Relaxed point defects in SrPd3Zn2 (P6/mmm)

Each is one defect in a periodic cell, named by the atoms that it adds and removes. Nearby atoms may have rearranged, and its site needn't be the most stable one. Unless it was free, the lattice is the bulk crystal's, which may come from another functional.

One Pd vacancy (Pd26Sr9Zn18), relaxed in r2SCAN:
53
Lattice="-8.4979 -4.9063 0 8.4979 -4.9063 0 0 0 11.8132" pbc="T T T"
Zn -5.665 -6.514 0.064
Zn -5.665 -3.299 0.064
Pd -1.416 -7.359 1.969
Pd 1.432 -7.321 1.969
Pd 4.233 -7.321 1.969
Pd -0.059 -4.906 1.969
Pd 5.724 -4.906 1.969
Pd -1.416 -2.453 1.969
Pd 1.432 -2.492 1.969
Pd 4.233 -2.492 1.969
Zn -2.826 -8.173 3.941
Zn -5.665 -6.514 3.874
Zn -0.007 -6.546 3.941
Sr 2.833 -4.906 3.947
Zn -5.665 -3.299 3.874
Zn -0.007 -3.266 3.941
Zn -2.826 -1.64 3.941
Sr -2.818 -4.906 3.959
Sr 8.483 -4.906 3.959
Pd -1.416 -7.359 5.917
Pd 1.42 -7.377 5.888
Pd -4.253 -7.342 5.888
Pd -5.665 -4.906 5.86
Pd 0.012 -4.906 5.911
Pd 5.654 -4.906 5.911
Pd -4.253 -2.47 5.888
Pd -1.416 -2.453 5.917
Pd 1.42 -2.436 5.888
Zn -5.665 -6.517 7.875
Zn 0.026 -6.55 7.875
Zn 5.64 -6.55 7.875
Sr -2.818 -4.906 7.875
Sr 2.833 -4.906 7.875
Sr 8.483 -4.906 7.875
Zn -5.665 -3.296 7.875
Zn 0.026 -3.263 7.875
Zn 5.64 -3.263 7.875
Pd -1.416 -7.359 9.834
Pd 0.012 -4.906 9.84
Pd 5.654 -4.906 9.84
Pd -1.416 -2.453 9.834
Pd 1.42 -7.377 9.862
Pd -4.253 -7.342 9.862
Pd -5.665 -4.906 9.891
Pd -4.253 -2.47 9.862
Pd 1.42 -2.436 9.862
Zn -2.826 -8.173 11.81
Zn -0.007 -6.546 11.81
Sr -2.818 -4.906 11.792
Sr 2.833 -4.906 11.804
Sr 8.483 -4.906 11.792
Zn -0.007 -3.266 11.81
Zn -2.826 -1.64 11.81
